Relaxed point defects in Pr5As2O10Cl (C2/m)

Each is one defect in a periodic cell, named by the atoms that it adds and removes. Nearby atoms may have rearranged, and its site needn't be the most stable one. Unless it was free, the lattice is the bulk crystal's, which may come from another functional.

Cl in place of one As atom (As7Cl5O40Pr20, charge -2), loosely relaxed in r2SCAN:
72
Lattice="4.1287 -5.7384 -8.1793 4.1287 5.7384 -8.1793 8.4781 0 8.1473" pbc="T T T"
Pr 8.26 0.011 -16.173
Cl 6.408 -0.075 -12.01
Pr 11.534 -0.016 -10.625
Pr 5.341 2.858 -10.566
Pr 5.337 -2.879 -10.538
O 9.57 -1.572 -10.243
O 9.564 1.484 -10.246
Pr 7.814 -0.055 -9.213
O 6.09 -4.349 -8.937
O 12.224 -1.457 -8.899
O 5.985 1.433 -8.854
O 12.192 1.377 -8.914
O 6.048 4.273 -8.898
O 5.96 -1.501 -8.82
Pr 4.123 -0.037 -8.164
Pr 10.4 2.828 -8.189
O 8.564 -1.45 -7.459
O 8.558 1.373 -7.478
Pr 12.934 -0.042 -7.153
Pr 6.634 -3.013 -7.053
Pr 6.655 2.874 -7.101
O 4.661 -4.032 -6.532
O 4.703 4.083 -6.357
O 4.875 1.302 -6.162
O 11.148 1.488 -6.167
O 11.151 -1.581 -6.125
O 4.957 -1.297 -6.106
Pr 2.936 -2.865 -5.805
Pr 9.208 -0.031 -5.766
Cl 6.126 5.293 -5.403
As 11.52 -2.912 -4.973
As 5.228 0.032 -4.961
As 11.529 2.795 -4.981
O 13.273 -2.809 -4.915
O 7.005 0.145 -4.907
O 13.28 2.69 -4.91
O 7.357 -5.043 -4.746
Cl 8.372 3.132 -4.048
Cl 8.459 -2.519 -3.867
O 3.423 -2.787 -3.268
As 5.185 -2.907 -3.238
As 11.507 0.049 -3.208
O 9.747 0.239 -3.229
O 3.412 2.695 -3.249
As 5.172 2.808 -3.219
Pr 7.507 -0.027 -2.412
O 5.552 -1.585 -2.053
O 11.778 -1.329 -2.083
O 11.893 -4.394 -1.983
O 11.893 1.343 -2.026
O 5.556 1.504 -2.022
O 11.826 4.391 -2.043
Pr 9.988 -2.95 -1.106
Pr 3.762 -0.04 -1.063
Pr 9.998 2.869 -1.118
O 8.147 -1.443 -0.689
O 8.153 1.39 -0.701
Pr 6.272 2.844 -0.009
O 10.746 -1.483 0.595
O 10.733 1.43 0.605
O 10.56 -4.333 0.662
O 4.484 -1.45 0.708
O 4.488 1.355 0.703
O 10.616 4.252 0.661
Pr 8.912 -0.038 1.03
O 7.149 -1.599 2.026
O 7.119 1.5 2.004
Pr 5.21 -0.034 2.402
Pr 11.386 2.819 2.363
Cl 10.467 -0.053 3.776
As 7.366 0.03 5.036
O 5.606 0.144 5.056

Cl in place of one As atom (As7Cl5O40Pr20, charge -4), loosely relaxed in r2SCAN:
72
Lattice="4.1287 -5.7384 -8.1793 4.1287 5.7384 -8.1793 8.4781 0 8.1473" pbc="T T T"
Cl 8.757 -0.125 -12.33
Pr 11.451 0.069 -10.926
Pr 5.355 2.82 -10.589
Pr 5.33 -2.877 -10.514
O 9.619 -1.65 -10.093
O 9.593 1.577 -10.113
Pr 7.841 -0.097 -9.238
O 12.27 -1.451 -9.102
O 12.211 1.406 -9.074
O 6.115 4.289 -9.051
O 6.116 -4.37 -8.96
O 6.021 1.417 -8.856
O 5.971 -1.528 -8.787
Pr 10.426 2.847 -8.206
Pr 4.173 -0.043 -8.143
Pr 4.181 5.699 -8.062
O 8.611 1.34 -7.484
O 8.581 -1.464 -7.398
Pr 12.903 -0.042 -7.35
Pr 6.685 2.91 -7.177
Pr 6.731 -3.144 -6.957
O 4.769 3.988 -6.665
O 4.707 -4.074 -6.638
O 11.252 -1.554 -6.199
O 11.22 1.488 -6.228
O 5.006 -1.342 -6.075
O 4.933 1.269 -6.143
Pr 3.011 -2.935 -5.812
Pr 9.24 -0.015 -5.772
Pr 3.035 2.884 -5.807
O 7.481 -4.942 -4.967
As 11.599 -2.864 -4.995
As 11.567 2.779 -5.01
O 13.35 -2.866 -4.932
As 5.27 0 -4.941
O 7.044 0.111 -4.869
O 13.32 2.721 -4.92
Cl 8.24 3.215 -4.408
Cl 8.592 -2.391 -3.786
Cl 14.274 -0.089 -3.602
O 3.451 -2.824 -3.285
As 5.214 -2.948 -3.228
As 11.404 0.093 -3.176
O 3.414 2.694 -3.187
As 5.179 2.878 -3.201
O 9.665 0.478 -3.128
Pr 7.516 -0.023 -2.368
O 5.597 -1.564 -2.108
O 5.64 1.497 -2.109
O 11.832 4.373 -2.075
O 11.856 -4.391 -2.026
O 11.666 -1.288 -2.046
O 11.897 1.354 -2.004
Pr 3.794 -0.017 -1.205
Pr 9.994 -2.922 -1.084
Pr 10.022 2.843 -1.117
O 8.176 -1.418 -0.63
O 8.176 1.398 -0.632
Pr 6.329 2.858 -0.029
O 4.569 1.368 0.533
O 4.477 -1.43 0.589
O 10.781 1.432 0.645
O 10.585 4.251 0.647
O 10.564 -4.34 0.655
O 10.788 -1.489 0.659
Pr 8.958 -0.021 1.091
O 7.194 -1.604 2.039
O 7.153 1.526 2.037
Pr 5.178 0.007 2.334
Cl 10.525 -0.072 3.826
O 5.626 0.062 4.946
As 7.376 0.011 4.988

Cl in place of one As atom (As7Cl5O40Pr20, charge +1, atomic moments summing to 0.8 μB), relaxed in r2SCAN:
72
Lattice="4.1287 -5.7384 -8.1793 4.1287 5.7384 -8.1793 8.4781 0 8.1473" pbc="T T T"
O 10.96 -0.193 -13.103
Cl 9.464 0.121 -13.105
Cl 6.392 0.07 -12.4
Pr 11.664 0.043 -10.516
O 9.679 -1.473 -10.32
O 9.691 1.566 -10.259
Pr 7.849 0.04 -9.32
O 6.01 -1.42 -8.894
O 12.288 -1.391 -8.861
O 5.978 1.457 -8.88
O 6.004 4.291 -8.877
O 5.932 -4.252 -8.755
O 12.324 1.434 -8.828
Pr 10.438 -2.849 -8.227
O 8.606 -1.378 -7.575
O 8.596 1.426 -7.556
Pr 6.786 -2.749 -7.12
Pr 13.043 0.001 -7.072
Pr 6.719 2.86 -7.115
O 4.821 4.228 -6.318
O 11.198 -1.516 -6.176
O 4.861 -1.4 -6.18
O 4.921 1.268 -6.147
O 11.216 1.576 -6.145
O 5.022 -4.528 -5.98
Pr 9.262 0.037 -5.826
Pr 2.92 2.844 -5.76
As 11.52 -2.852 -5.009
O 7.026 -0.166 -5.029
As 5.254 -0.075 -5.009
As 11.523 2.923 -4.999
O 13.294 2.934 -4.954
O 13.284 -2.825 -4.94
Cl 8.327 2.775 -4.253
Cl 8.304 -3.133 -4.249
Cl 2.07 0.055 -3.901
O 9.741 -0.08 -3.298
O 3.421 -2.857 -3.2
As 5.185 -2.807 -3.195
As 11.512 -0.026 -3.22
O 3.4 2.912 -3.199
As 5.167 2.885 -3.239
Pr 7.491 0.021 -2.453
Pr 13.787 -2.894 -2.402
Pr 13.793 2.885 -2.42
O 11.781 -4.419 -2.055
O 11.803 1.326 -2.069
O 5.517 1.571 -2.056
O 5.517 -1.495 -2.009
O 11.837 -1.35 -2.038
O 11.84 4.402 -2.036
Pr 10.044 -2.852 -1.057
Pr 3.692 0.031 -1.054
Pr 10.025 2.882 -1.093
O 8.172 -1.396 -0.758
O 8.164 1.432 -0.758
Pr 6.302 -2.835 -0.016
Pr 12.607 0.009 -0.036
Pr 12.589 5.675 -0.034
O 10.824 -4.267 0.713
O 4.436 -1.379 0.713
O 10.716 -1.444 0.694
O 4.445 1.439 0.695
O 10.738 1.455 0.657
O 10.701 4.273 0.664
Pr 8.873 0.022 1.003
O 7.081 -1.492 1.987
O 7.094 1.551 1.977
Pr 11.357 -2.837 2.42
Pr 5.171 0.037 2.375
O 5.582 -0.105 4.924
As 7.356 -0.016 4.964

Cl in place of one As atom (As7Cl5O40Pr20, charge -1, atomic moments summing to 0.9 μB), loosely relaxed in r2SCAN:
72
Lattice="4.1287 -5.7384 -8.1793 4.1287 5.7384 -8.1793 8.4781 0 8.1473" pbc="T T T"
Pr 8.245 -0.048 -16.23
Cl 10.175 -0.354 -13.631
Cl 6.391 -0.056 -12.007
Pr 11.55 0.006 -10.612
Pr 5.339 2.849 -10.555
Pr 5.324 -2.886 -10.544
O 9.582 -1.562 -10.246
O 9.585 1.496 -10.236
Pr 7.815 -0.042 -9.221
O 6.038 -4.331 -8.878
O 12.242 -1.454 -8.913
O 12.224 1.387 -8.896
O 6.023 4.276 -8.886
O 5.96 -1.503 -8.83
O 5.982 1.431 -8.846
Pr 4.121 -0.037 -8.16
Pr 10.405 2.841 -8.186
O 8.557 -1.457 -7.468
O 8.571 1.381 -7.485
Pr 12.962 -0.048 -7.163
Pr 6.689 -2.962 -7.07
Pr 6.671 2.851 -7.105
O 4.748 -4.225 -6.318
O 4.712 4.122 -6.328
O 4.873 1.275 -6.155
O 11.171 1.497 -6.165
O 11.173 -1.566 -6.146
O 4.93 -1.352 -6.122
Pr 2.914 -2.889 -5.769
Pr 9.218 -0.028 -5.782
As 11.529 -2.898 -4.986
As 5.229 -0.013 -4.969
As 11.531 2.809 -4.988
O 13.284 -2.808 -4.922
O 7.003 0.1 -4.932
O 13.293 2.719 -4.919
O 7.288 -5.021 -4.784
Cl 8.307 3.171 -4.187
Cl 8.491 -2.519 -3.851
As 5.19 -2.892 -3.221
O 3.423 -2.791 -3.249
As 11.498 0.045 -3.208
O 9.74 0.268 -3.231
O 3.398 2.693 -3.228
As 5.16 2.815 -3.214
Pr 7.498 -0.047 -2.409
O 11.77 -1.328 -2.074
O 11.873 -4.401 -1.995
O 5.541 -1.575 -2.029
O 11.897 1.339 -2.032
O 5.554 1.503 -2.033
O 11.823 4.394 -2.044
Pr 9.992 -2.927 -1.097
Pr 3.743 -0.029 -1.064
Pr 10.001 2.846 -1.117
O 8.155 -1.437 -0.68
O 8.149 1.39 -0.708
Pr 6.289 2.849 -0.025
O 10.751 -1.501 0.637
O 10.735 1.42 0.608
O 10.643 4.243 0.648
O 10.65 -4.328 0.675
O 4.465 -1.431 0.706
O 4.476 1.379 0.692
Pr 8.91 -0.029 1.04
O 7.133 -1.584 2.028
O 7.114 1.51 1.998
Pr 5.199 -0.016 2.395
Pr 11.388 2.805 2.367
Cl 10.465 -0.073 3.784
As 7.359 0.025 5.019
O 5.595 0.119 5.018

Cl in place of one As atom (As7Cl5O40Pr20, charge -3, atomic moments summing to 0.8 μB), loosely relaxed in r2SCAN:
72
Lattice="4.1287 -5.7384 -8.1793 4.1287 5.7384 -8.1793 8.4781 0 8.1473" pbc="T T T"
Pr 8.28 -0.034 -16.259
Cl 9.372 -0.116 -12.623
Cl 6.171 -0.069 -11.899
Pr 11.506 0.029 -10.749
Pr 5.369 2.837 -10.593
Pr 5.342 -2.872 -10.549
O 9.566 -1.628 -10.113
O 9.566 1.551 -10.118
Pr 7.84 -0.068 -9.181
O 6.116 -4.351 -8.988
O 12.239 -1.442 -9.033
O 12.198 1.4 -8.984
O 6.12 4.291 -9.038
O 6.011 1.426 -8.857
O 5.97 -1.51 -8.814
Pr 10.402 2.841 -8.184
Pr 4.162 -0.037 -8.142
O 8.585 1.359 -7.451
O 8.564 -1.456 -7.401
Pr 12.903 -0.042 -7.249
Pr 6.646 2.909 -7.146
Pr 6.673 -3.076 -7.033
O 4.676 -4.057 -6.662
O 4.694 3.954 -6.713
O 11.198 -1.564 -6.171
O 11.178 1.5 -6.186
O 4.989 -1.337 -6.089
O 4.924 1.264 -6.135
Pr 2.989 -2.91 -5.821
Pr 9.22 -0.02 -5.751
Pr 2.99 2.842 -5.828
As 11.559 -2.883 -4.991
As 11.539 2.8 -4.99
O 7.365 -4.912 -4.935
O 13.31 -2.833 -4.939
As 5.251 -0.009 -4.936
O 7.028 0.095 -4.855
O 13.292 2.728 -4.928
Cl 8.265 3.216 -4.34
Cl 8.55 -2.482 -3.796
O 3.461 -2.831 -3.305
O 3.427 2.72 -3.251
As 5.223 -2.939 -3.216
As 11.478 0.072 -3.191
O 9.723 0.355 -3.178
As 5.191 2.856 -3.203
Pr 7.514 -0.038 -2.374
O 5.581 -1.571 -2.065
O 11.748 -1.306 -2.067
O 5.613 1.497 -2.067
O 11.82 4.385 -2.083
O 11.857 -4.384 -2.034
O 11.916 1.348 -2.016
Pr 3.796 -0.018 -1.162
Pr 9.995 -2.925 -1.092
Pr 10.018 2.859 -1.11
O 8.171 1.401 -0.667
O 8.164 -1.428 -0.635
Pr 6.3 2.853 -0.017
O 10.769 -1.483 0.629
O 4.535 1.37 0.61
O 10.759 1.42 0.613
O 10.557 4.255 0.641
O 10.55 -4.337 0.654
O 4.462 -1.417 0.657
Pr 8.937 -0.02 1.074
O 7.141 -1.582 2.043
O 7.126 1.511 2.02
Pr 5.182 -0.013 2.354
Cl 10.495 -0.061 3.8
As 7.365 0.024 4.988
O 5.602 0.094 4.961

Pr in place of one O atom (As8Cl4O39Pr21, charge +1), loosely relaxed in r2SCAN:
72
Lattice="4.1287 -5.7384 -8.1793 4.1287 5.7384 -8.1793 8.4781 0 8.1473" pbc="T T T"
As 9.246 0.036 -13.096
O 11.145 0.2 -12.911
Cl 6.249 0.369 -12.218
Pr 11.627 -0.027 -10.443
O 9.683 -1.559 -10.23
O 9.697 1.65 -10.198
Pr 7.846 0.146 -9.468
O 5.879 -1.338 -9.366
O 5.881 -4.32 -9.206
O 5.939 1.447 -8.864
O 12.268 -1.479 -8.769
O 5.95 4.277 -8.829
O 12.292 1.341 -8.695
Pr 10.467 2.878 -8.103
Pr 4.136 5.674 -8.142
Pr 6.746 -2.706 -7.882
O 8.545 -1.292 -7.734
O 8.568 1.453 -7.598
Pr 6.683 2.854 -7.107
Pr 13.044 -0.126 -6.972
O 5.077 -1.653 -6.231
O 10.998 -1.542 -6.181
O 5 1.087 -6.181
O 4.871 4.323 -6.222
O 11.206 1.542 -6.062
Pr 9.177 0.053 -5.885
Pr 3.017 2.814 -5.838
Pr 2.902 -2.891 -5.619
O 13.333 -2.54 -5.301
Pr 6.672 -3.22 -5.099
As 11.582 -2.831 -5.099
As 5.267 -0.23 -5.029
O 7.03 -0.427 -4.912
As 11.505 2.913 -4.941
O 13.272 3.012 -4.913
Cl 8.201 2.682 -4.428
Cl 8.888 -3.141 -3.543
O 9.67 0.025 -3.357
O 3.345 2.969 -3.27
As 11.419 -0.088 -3.245
As 5.118 2.896 -3.241
O 9.65 5.341 -3.165
As 5.064 -2.684 -3.019
O 3.344 -2.42 -2.922
Pr 13.603 -2.918 -2.736
Pr 7.499 -0.027 -2.361
Pr 13.709 2.854 -2.39
O 11.778 1.266 -2.105
O 5.432 1.531 -2.066
O 11.636 -4.462 -2.013
O 11.644 -1.407 -2.033
O 11.87 4.377 -2.012
O 5.555 -1.436 -1.798
Pr 3.666 -0.093 -1.074
Pr 10.004 2.887 -1.117
Pr 10.029 -2.938 -0.872
O 8.148 1.418 -0.718
O 8.212 -1.412 -0.641
Pr 12.549 -0.026 -0.132
Pr 6.268 2.84 -0.057
O 10.793 1.444 0.577
O 10.77 4.262 0.618
O 4.321 1.443 0.747
O 10.802 -1.462 0.811
O 4.39 -1.4 0.76
O 10.812 -4.345 0.885
Pr 8.922 0.021 1.084
O 7.05 -1.512 2.04
O 7.073 1.536 1.996
Pr 5.105 -0.055 2.424
Cl 10.423 0.29 3.786
As 7.262 -0.069 5.016

Pr in place of one O atom (As8Cl4O39Pr21, charge +3), loosely relaxed in r2SCAN:
72
Lattice="4.1287 -5.7384 -8.1793 4.1287 5.7384 -8.1793 8.4781 0 8.1473" pbc="T T T"
As 9.331 0.133 -13.146
O 7.562 2.552 -11.214
Pr 11.647 -0.013 -10.428
O 9.538 -1.534 -10.157
O 9.828 1.595 -10.192
O 5.875 -1.222 -9.561
Pr 7.822 0.27 -9.519
O 5.786 -4.282 -9.248
O 5.914 1.498 -8.878
O 5.98 4.313 -8.874
O 12.234 -1.45 -8.753
O 12.354 1.395 -8.713
Pr 10.377 -2.823 -8.186
Pr 6.522 -2.565 -8.033
O 8.565 1.455 -7.631
O 8.409 -1.377 -7.499
O 8.167 -4.244 -7.21
Pr 6.712 2.88 -7.164
Pr 13.057 -0.026 -6.991
O 5.138 -1.616 -6.284
O 5.075 1.14 -6.16
O 5.001 4.531 -6.184
O 11.089 -1.538 -6.139
O 11.162 1.534 -6.128
Pr 9.19 0.124 -5.859
Pr 3.034 2.919 -5.818
Pr 2.916 -2.845 -5.625
Pr 7.145 -3.113 -5.332
As 11.527 -2.925 -5.107
As 5.289 -0.225 -5.053
O 13.3 2.725 -4.935
As 11.533 2.837 -4.948
O 7.049 -0.504 -4.818
O 7.052 -5.376 -4.684
Cl 8.19 2.809 -4.517
Cl 14.633 -0.258 -4.436
Cl 2.084 -0.248 -3.988
Cl 8.814 -2.909 -3.354
O 9.644 0.187 -3.312
O 3.329 2.754 -3.259
As 11.396 0.006 -3.224
As 5.091 2.869 -3.159
O 9.654 5.43 -3.227
As 5.147 -2.837 -3.063
Pr 13.537 -2.898 -2.839
Pr 13.716 2.916 -2.425
Pr 7.508 0.027 -2.285
O 11.793 1.348 -2.078
O 11.595 -4.402 -2.028
O 5.447 -1.492 -1.976
O 11.616 -1.333 -2.032
O 5.448 1.54 -1.951
O 11.842 4.425 -2.037
Pr 3.632 0.019 -1.063
Pr 9.998 2.904 -1.08
Pr 10.057 -2.836 -0.81
O 8.176 -1.335 -0.573
O 8.143 1.475 -0.618
Pr 12.529 0.068 -0.131
Pr 12.579 5.717 -0.077
Pr 6.376 -2.837 0.062
O 10.837 1.497 0.633
O 10.781 4.295 0.628
O 4.448 -1.38 0.66
O 10.907 -4.276 0.859
O 10.786 -1.369 0.884
Pr 8.914 0.13 1.186
O 6.818 1.507 2.006
O 7.127 -1.542 2.082
Pr 5.099 -0.187 2.443
O 9.159 2.593 2.814
As 7.268 -0.005 4.99

Pr in place of one O atom (As8Cl4O39Pr21, charge +5), loosely relaxed in r2SCAN:
72
Lattice="4.1287 -5.7384 -8.1793 4.1287 5.7384 -8.1793 8.4781 0 8.1473" pbc="T T T"
As 9.426 -0.012 -13.113
O 7.281 2.697 -11.291
Pr 5.583 1.089 -11.015
Pr 11.587 -0.047 -10.614
Pr 5.363 -2.8 -10.468
O 9.718 -1.66 -10.188
O 9.562 1.474 -10.185
O 5.888 -0.599 -9.535
Pr 8.146 -0.254 -9.103
O 12.313 -1.493 -8.959
O 12.154 1.318 -8.87
O 6.039 4.151 -8.819
O 6.092 -4.159 -8.69
Pr 10.427 2.804 -8.134
Pr 16.651 -0.024 -8.046
O 8.497 1.345 -7.459
O 8.535 -1.584 -7.371
Pr 12.976 -0.126 -7.204
Pr 6.86 2.958 -6.795
Pr 6.865 -3.185 -6.6
O 4.995 1.29 -6.397
O 5.036 -1.418 -6.281
O 4.775 -4.445 -6.058
O 11.266 -1.61 -6.134
O 11.251 1.457 -6.09
O 4.984 4.384 -6.074
Pr 2.947 2.787 -5.827
Pr 9.273 -0.087 -5.737
O 7.04 -5.42 -5.12
As 5.323 -0.004 -5.149
As 11.594 -2.938 -4.957
O 7.06 0.137 -4.993
Cl 14.879 -0.256 -4.917
As 11.483 2.755 -4.894
O 13.353 -2.907 -4.773
O 13.321 2.721 -4.593
Cl 8.338 3.216 -4.163
Cl 8.267 -2.647 -3.978
O 9.681 0.149 -3.234
As 5.162 2.746 -3.162
O 3.403 2.874 -3.176
O 9.703 -5.359 -3.096
As 5.015 -2.931 -3.106
As 11.38 -0.13 -3.149
Pr 7.394 -0.095 -2.435
O 11.729 4.516 -2.062
O 5.324 -1.602 -1.988
O 11.646 -1.443 -2.002
O 11.916 1.227 -1.999
O 5.464 1.435 -1.975
O 11.988 -4.358 -1.936
Pr 9.882 -3.006 -1.155
Pr 10.027 2.792 -1.173
Pr 3.832 0.053 -0.806
O 8.135 1.344 -0.791
O 8.057 -1.507 -0.737
Pr 6.411 2.77 0.02
Pr 12.337 -0.144 0.082
O 10.679 -4.343 0.629
O 10.649 -1.574 0.65
O 10.686 1.381 0.608
O 10.779 4.176 0.594
O 4.53 -1.438 0.848
O 4.611 1.353 0.871
Pr 8.813 -0.055 0.964
O 7.211 1.47 2.038
O 7.209 -1.632 2.137
Pr 11.388 -2.945 2.289
Pr 5.282 -0.055 2.541
Cl 10.745 0.101 3.433
As 7.298 0.211 5.044
Pr 9.79 -1.435 5.368

Pr in place of one O atom (As8Cl4O39Pr21, charge -1), loosely relaxed in r2SCAN:
72
Lattice="4.1287 -5.7384 -8.1793 4.1287 5.7384 -8.1793 8.4781 0 8.1473" pbc="T T T"
As 9.422 0.638 -13.229
O 7.562 2.419 -11.049
Pr 11.523 0.047 -10.535
O 9.45 -1.557 -10.222
O 9.751 1.45 -9.864
O 5.894 -1.332 -9.434
Pr 7.832 0.257 -9.356
O 5.801 -4.337 -9.231
O 6.037 4.311 -8.956
O 12.193 -1.446 -8.922
O 12.387 1.406 -8.796
O 5.908 1.478 -8.82
Pr 10.35 -2.837 -8.232
Pr 10.43 2.88 -8.116
Pr 4.111 5.585 -8.136
Pr 6.649 -2.753 -7.901
O 8.492 -1.362 -7.471
O 8.516 1.43 -7.404
Pr 13.035 -0.055 -7.104
Pr 6.626 2.918 -7.096
O 4.72 4.031 -6.561
O 5.162 -1.462 -6.429
O 11.198 -1.551 -6.193
O 4.953 1.156 -6.146
O 11.187 1.523 -6.128
Pr 3.024 2.813 -5.882
Pr 9.222 0.094 -5.778
Pr 3.022 -2.832 -5.587
As 11.591 -2.932 -5.116
Pr 6.913 -2.81 -5.008
As 5.206 -0.215 -5.001
O 13.33 2.719 -4.931
As 11.56 2.83 -4.943
O 7.178 -5.232 -4.787
O 7.008 -0.294 -4.765
Cl 14.483 -0.401 -4.434
Cl 8.182 3.003 -4.395
Cl 2.093 -0.337 -4.005
Cl 9.085 -2.513 -3.487
O 3.323 2.633 -3.294
As 5.08 2.866 -3.251
As 11.351 0.048 -3.181
As 5.167 -2.912 -3.11
O 9.627 0.463 -3.119
Pr 13.581 -2.914 -2.771
Pr 13.769 2.892 -2.417
Pr 7.474 -0.021 -2.238
O 11.908 1.352 -2.096
O 5.535 1.539 -2.089
O 11.806 4.419 -2.074
O 11.618 -4.372 -2.005
O 11.602 -1.292 -2.004
O 5.481 -1.514 -1.882
Pr 3.701 -0.049 -1.156
Pr 9.947 2.84 -1.184
Pr 10.064 -2.856 -0.803
O 8.093 1.45 -0.573
O 8.186 -1.365 -0.515
Pr 12.601 0.017 -0.088
O 10.781 1.42 0.512
O 10.616 4.239 0.535
O 4.294 1.435 0.605
O 4.413 -1.407 0.683
O 10.923 -4.302 0.902
O 10.787 -1.406 0.918
Pr 8.92 0.11 1.207
O 6.815 1.536 2.004
O 7.125 -1.532 2.132
Pr 5.057 -0.068 2.37
O 9.168 2.416 2.803
O 5.524 -0.108 4.904
As 7.272 0.046 4.994

Pr in place of one O atom (As8Cl4O39Pr21, charge -3), loosely relaxed in r2SCAN:
72
Lattice="4.1287 -5.7384 -8.1793 4.1287 5.7384 -8.1793 8.4781 0 8.1473" pbc="T T T"
As 10.428 0.394 -12.992
O 7.54 -2.266 -11.062
Pr 5.321 -2.91 -10.528
Pr 11.565 -0.083 -10.331
O 9.546 1.471 -10.101
O 9.734 -1.518 -9.804
O 5.916 1.206 -9.508
Pr 7.82 -0.292 -9.276
O 6.148 -4.34 -8.977
O 5.88 -1.534 -8.775
O 12.153 1.435 -8.764
O 12.343 -1.479 -8.655
Pr 10.338 2.89 -8.215
Pr 4.173 5.693 -8.095
Pr 10.454 -2.9 -8.016
Pr 6.607 2.685 -7.964
O 8.496 1.324 -7.539
O 8.492 -1.477 -7.354
O 8.256 4.258 -7.201
Pr 6.657 -3.037 -7.04
Pr 13.017 0.012 -6.997
O 4.633 -4.034 -6.765
O 4.957 3.889 -6.754
O 5.181 1.283 -6.445
O 11.096 1.552 -6.098
O 11.14 -1.534 -6.024
O 5.061 -1.273 -6.033
Pr 3.009 -2.889 -5.942
Pr 9.152 -0.016 -5.76
Pr 3.076 2.873 -5.731
Pr 6.654 3.294 -5.163
As 11.542 2.936 -5.078
As 5.283 0.2 -4.999
As 11.588 -2.859 -4.882
O 13.343 -2.727 -4.906
O 7.054 0.554 -4.726
Cl 14.603 0.216 -4.522
Cl 2.11 0.23 -4.18
Cl 8.35 -2.483 -4.149
O 3.516 -3.125 -3.539
Cl 8.902 3.178 -3.55
As 5.286 -3.33 -3.442
O 9.691 0.072 -3.211
As 11.439 0.058 -3.208
O 9.682 -5.33 -3.035
As 5.112 2.969 -3.014
Pr 13.705 2.785 -2.871
Pr 7.43 -0.037 -2.264
O 11.819 -1.333 -2.128
O 11.962 -4.444 -2.037
O 11.741 1.367 -2.008
O 11.666 4.367 -2.017
O 5.449 1.593 -1.931
O 5.624 -1.32 -1.657
O 1.912 -1.49 -1.326
Pr 9.961 -2.976 -1.176
Pr 3.809 -0.032 -1.014
Pr 10.038 2.831 -0.865
O 8.235 -1.486 -0.612
O 8.146 1.347 -0.553
Pr 12.601 -0.066 -0.088
O 10.594 -4.342 0.519
O 10.814 -1.459 0.515
O 4.546 1.37 0.766
O 10.787 1.393 0.819
O 10.738 4.289 0.804
Pr 8.943 -0.129 1.142
O 6.868 -1.5 2.016
O 7.157 1.514 2.165
Pr 5.063 0.098 2.526
O 9.148 -2.584 2.8
As 7.281 -0.001 5.05

Pr in place of one O atom (As8Cl4O39Pr21, charge +2, atomic moments summing to 0.6 μB), loosely relaxed in r2SCAN:
72
Lattice="4.1287 -5.7384 -8.1793 4.1287 5.7384 -8.1793 8.4781 0 8.1473" pbc="T T T"
As 9.271 0.053 -13.091
O 11.13 0.248 -12.905
O 7.53 2.472 -11.142
Pr 11.629 -0.005 -10.452
O 9.575 -1.559 -10.194
O 9.794 1.57 -10.108
O 5.87 -1.189 -9.541
Pr 7.822 0.303 -9.499
O 5.796 -4.262 -9.198
O 5.978 4.325 -8.851
O 12.25 -1.438 -8.783
O 5.902 1.521 -8.832
O 12.346 1.404 -8.729
Pr 10.405 -2.825 -8.203
Pr 6.698 -2.559 -8.025
O 8.547 -1.269 -7.64
O 8.532 1.493 -7.57
O 8.235 -4.235 -7.254
Pr 6.704 2.904 -7.109
Pr 13.055 -0.021 -7.009
O 5.143 -1.565 -6.436
O 4.941 4.506 -6.189
O 11.138 -1.543 -6.148
O 5.043 1.155 -6.147
O 11.164 1.541 -6.124
Pr 9.198 0.113 -5.862
Pr 3.033 2.89 -5.828
Pr 2.919 -2.832 -5.624
Pr 6.919 -3.132 -5.192
As 11.569 -2.929 -5.104
As 5.267 -0.262 -5.095
O 7.035 -0.515 -4.854
O 13.296 2.735 -4.919
As 11.527 2.852 -4.945
Cl 8.192 2.78 -4.454
Cl 14.607 -0.281 -4.449
Cl 2.115 -0.284 -3.933
Cl 8.919 -2.89 -3.487
O 9.645 0.198 -3.304
As 11.395 0.008 -3.225
O 3.33 2.747 -3.234
As 5.099 2.857 -3.184
O 9.654 5.456 -3.228
As 5.116 -2.872 -3.043
Pr 13.548 -2.875 -2.792
Pr 13.714 2.923 -2.401
Pr 7.499 0.02 -2.31
O 11.807 1.349 -2.088
O 11.601 -4.393 -2.014
O 5.427 -1.504 -1.977
O 11.607 -1.325 -2.027
O 5.462 1.525 -1.975
O 11.843 4.439 -2.031
Pr 10.006 2.902 -1.108
Pr 3.639 0.027 -1.044
Pr 10.035 -2.832 -0.839
O 8.154 -1.337 -0.592
O 8.155 1.469 -0.648
Pr 12.559 0.038 -0.123
Pr 12.579 5.732 -0.06
Pr 6.347 -2.832 0.075
O 10.826 1.49 0.606
O 10.769 4.289 0.618
O 4.444 -1.364 0.678
O 10.887 -4.266 0.858
O 10.756 -1.376 0.883
Pr 8.909 0.128 1.162
O 6.864 1.514 1.995
O 7.122 -1.526 2.087
Pr 5.073 -0.112 2.44
O 9.196 2.559 2.83
As 7.268 0.01 4.997
